K2MoF6 (P-3m1)

K2MoF6 was modelled from Cs2MoF6 (P-3m1; itself a constructed crystal) by replacing Cs by K.

How was it computed?
The geometry is from r2SCAN (VASP, 520 eV cutoff) under symmetry constraints. Values from PBEsol (VASP) and the machine-learned potential MACE-MPA-0 follow a separate relaxation.

Computing times, on virtual CPUs of a shared Intel Xeon server
Method | k-points | One run
r2SCAN (VASP) | 6×6×6 | 3.8 min on 8 CPUs
PBEsol (VASP) | 6×6×6 | 4 min on 2 CPUs
TPSS (VASP) | 6×6×6 | 3.7 min on 16 CPUs
HSE12s (VASP) | 3×3×3 | 7.9 min on 8 CPUs
HSE06 (VASP) | 3×3×3 | 5.6 min on 8 CPUs
MACE-MPA-0 | n/a | under 1 s on 1 CPU
One run is the wall time to compute the 9-atom cell from scratch, at fixed geometry with those k-points, plus any analysis of its bands, orbitals and charges, which differs between methods.

r2SCAN often misses the gap of magnetic compounds like this one. Optical values are for the mean permittivity over polarisations, from direct transitions, broadened by 0.1 eV or more, and lack excitons, local fields and phonons. They have a k-mesh of their own (8×8×8), which can leave them a few per cent off. In tests on transparent crystals, the index at 589 nm was typically 11% too high in PBEsol and 6% too high in r2SCAN. Where d or f shells are partly filled, semilocal DFT can put their empty levels several eV too low, or make an insulator a metal, and the spectrum is then far off. The spins were started parallel, and another order may lie lower.

Where are the atoms?
The crystal is trigonal (P-3m1). Its primitive cell in fractional coordinates:
a, b, c = 5.821, 5.821, 4.562 Å; α, β, γ = 90°, 90°, 120°
F 0.1637 0.8363 0.7661
F 0.8363 0.1637 0.2339
F 0.1637 0.3274 0.7661
F 0.8363 0.6726 0.2339
F 0.6726 0.8363 0.7661
F 0.3274 0.1637 0.2339
Mo 0 0 0
K 0.3333 0.6667 0.2951
K 0.6667 0.3333 0.7049

What does the calculation predict?
Property | r2SCAN | PBEsol | MACE-MPA-0
Formation energy (eV/atom) | −2.954 | −2.689 | n/a
Spin moment per atom (μB) | 0.22 | 0.22 | n/a
Volume per atom (Å³) | 14.87 | 14.99 | 16.76
Reflectance at 589 nm (%) | 4.9 | 5.7 | n/a
Refractive index at 589 nm | 1.57 | 1.63 | n/a

It has no band gap in r2SCAN, and the states at the Fermi level are mainly Mo d. TPSS in the program VASP disagrees on the band gap, giving 0.29 eV. LDA in the program GPAW disagrees on the volume per atom, giving 13.49 Å³. PBEsol+DMFT in the program w2dynamics has no result, as its self-consistent loop didn't settle.

What is known of its stability?
At 0 K, MACE-MPA-0 finds it unstable, with imaginary vibration at the zone centre (down to 59i cm⁻¹).